Relaxed surfaces of Zn3BeSe4 (P-43m)

Miller indices refer to the conventional cell with roughly a = 5.5 Å. A slab's termination, or an adsorbate's site, needn't be the most stable one. Unless it was free, the lattice is the bulk crystal's, which may come from another functional.

A (110) slab (3 Be, 12 Se and 9 Zn atoms), relaxed in r2SCAN+rVV10 with the first 8 atoms held:
24
Lattice="5.518 0 0 0 7.8036 0 0 0 23.7978" pbc="T T F"
Se 1.306 3.902 10.872
Zn 2.759 1.951 10.975
Zn 2.759 5.853 10.975
Se 1.306 0 11.078
Be 0 0 12.926
Se 4.212 1.848 12.926
Zn 0 3.902 12.926
Se 4.212 5.956 12.926
Se 1.321 0 6.849
Se 1.092 3.902 7.047
Zn 2.387 1.989 7.537
Zn 2.387 5.815 7.537
Zn 0.074 0 8.934
Se 4.236 2.044 9.031
Be 0.006 3.902 8.981
Se 4.236 5.76 9.031
Se 1.347 0 14.742
Zn 2.811 1.949 14.964
Se 1.334 3.902 14.962
Zn 2.811 5.855 14.964
Be 5.165 3.902 16.345
Zn 5.143 0 16.397
Se 4.15 2.086 16.993
Se 4.15 5.718 16.993

A (100) slab (3 Be, 12 Se and 9 Zn atoms), relaxed in r2SCAN+rVV10:
24
Lattice="5.518 0 0 0 5.518 0 0 0 30.4939" pbc="T T F"
Zn 2.759 0 8.143
Se 4.433 1.463 8.342
Se 1.085 4.055 8.342
Be 0 0 9.735
Zn 2.759 2.759 9.667
Se 1.334 1.301 11.037
Se 4.184 4.217 11.037
Zn 2.759 0 12.512
Zn 0 2.759 12.464
Se 4.222 1.313 13.941
Se 1.296 4.204 13.941
Be 0 0 15.247
Zn 2.759 2.759 15.247
Se 1.313 1.296 16.553
Se 4.204 4.222 16.553
Zn 2.759 0 18.03
Zn 0 2.759 17.982
Se 4.217 1.334 19.457
Se 1.301 4.184 19.457
Be 0 0 20.759
Zn 2.759 2.759 20.827
Se 1.463 1.085 22.152
Se 4.055 4.433 22.152
Zn 0 2.759 22.35

A (310) slab (6 Be, 24 Se and 18 Zn atoms), relaxed in r2SCAN+rVV10 with the first 24 atoms held:
48
Lattice="5.518 0 0 0 17.4494 0 0 0 27.027" pbc="T T F"
Se 1.306 0.919 11.24
Zn 0 5.235 11.332
Be 0 13.96 11.332
Se 1.306 9.551 11.425
Zn 2.759 2.617 12.205
Zn 2.759 11.342 12.205
Se 4.212 15.612 12.159
Se 4.212 7.072 12.251
Se 1.306 13.133 12.985
Zn 0 0 13.077
Be 0 8.725 13.077
Se 1.306 4.316 13.17
Zn 2.759 6.107 13.95
Se 4.212 10.377 13.904
Zn 2.759 14.832 13.95
Se 4.212 1.837 13.996
Se 1.306 7.898 14.73
Be 0 3.49 14.822
Zn 0 12.215 14.822
Se 1.306 16.531 14.915
Se 4.212 5.142 15.648
Zn 2.759 0.872 15.695
Zn 2.759 9.597 15.695
Se 4.212 14.052 15.741
Se 0.969 2.645 7.794
Zn 2.661 1.2 8.094
Se 4.35 17.32 8.715
Zn 2.278 4.16 9.151
Se 1.199 6.2 9.399
Be 5.437 1.654 9.579
Se 1.092 14.881 9.551
Zn 2.764 13.412 9.834
Se 4.177 3.376 10.378
Zn 2.72 16.514 10.432
Se 4.449 12.117 10.516
Zn 2.412 7.61 10.837
Zn 5.144 7.189 16.224
Se 1.492 2.895 16.461
Be 5.494 15.74 16.574
Se 1.261 11.305 16.687
Zn 5.511 1.413 17.195
Zn 2.676 13.185 17.461
Se 4.044 17.198 17.523
Se 4.025 8.723 17.628
Be 5.033 10.584 17.816
Se 1.395 15.116 18.277
Zn 5.425 13.552 18.878
Se 3.956 11.885 19.218

A (331) slab (9 Be, 36 Se and 27 Zn atoms), relaxed in r2SCAN+rVV10 with the first 24 atoms held:
72
Lattice="7.8036 0 0 3.9018 17.0075 0 0 0 24.5011" pbc="T T F"
Se 7.804 16.96 10.768
Se 2.054 8.575 10.902
Se 5.749 8.575 10.902
Se 3.902 16.913 10.969
Zn 1.951 1.343 11.202
Zn 5.853 1.343 11.202
Be 3.902 9.846 11.202
Zn 7.804 9.846 11.202
Se 3.902 5.323 12.034
Se 7.804 5.276 12.235
Se 5.749 13.946 12.168
Se 9.858 13.946 12.168
Zn 1.951 6.714 12.467
Zn 5.853 6.714 12.467
Be 3.902 15.217 12.467
Zn 7.804 15.217 12.467
Se 3.902 10.694 13.3
Se 1.848 2.309 13.434
Se 5.956 2.309 13.434
Se 7.804 10.647 13.501
Zn 3.902 3.581 13.733
Be 7.804 3.581 13.733
Zn 5.853 12.084 13.733
Zn 9.754 12.084 13.733
Se 7.804 0.923 6.896
Se 3.902 0.642 7.025
Se 5.987 9.458 7.004
Se 9.62 9.458 7.004
Zn 1.989 1.746 7.804
Zn 5.815 1.746 7.804
Zn 3.902 10.243 7.784
Be 7.804 10.257 7.855
Se 7.804 6.213 8.13
Se 5.954 14.8 8.188
Se 9.653 14.8 8.188
Se 3.902 6.101 8.314
Zn 1.963 7.517 8.505
Zn 5.841 7.517 8.505
Zn 3.902 16.042 8.457
Be 7.804 15.983 8.511
Se 7.804 11.623 9.59
Se 2.053 3.241 9.695
Se 5.751 3.241 9.695
Zn 5.836 13.058 9.739
Zn 9.771 13.058 9.739
Be 3.902 4.53 9.788
Zn 7.804 4.563 9.766
Se 3.902 11.573 9.812
Se 3.902 16.188 14.573
Se 1.871 7.746 14.736
Se 5.933 7.746 14.736
Se 7.804 16.078 14.806
Be 7.804 8.988 15.05
Zn 1.962 0.539 15.083
Zn 5.841 0.539 15.083
Zn 3.902 9.067 15.084
Zn 1.947 5.681 15.778
Zn 5.856 5.681 15.778
Zn 3.902 14.21 15.762
Be 7.804 14.201 15.768
Se 7.804 4.357 15.909
Se 3.902 4.414 16.229
Se 5.97 13.106 16.154
Se 9.637 13.106 16.154
Zn 5.899 10.88 17.023
Zn 9.708 10.88 17.023
Zn 7.804 2.281 17.115
Be 3.902 2.387 17.068
Se 7.804 9.538 17.229
Se 2.102 1.258 17.452
Se 5.701 1.258 17.452
Se 3.902 9.741 17.46
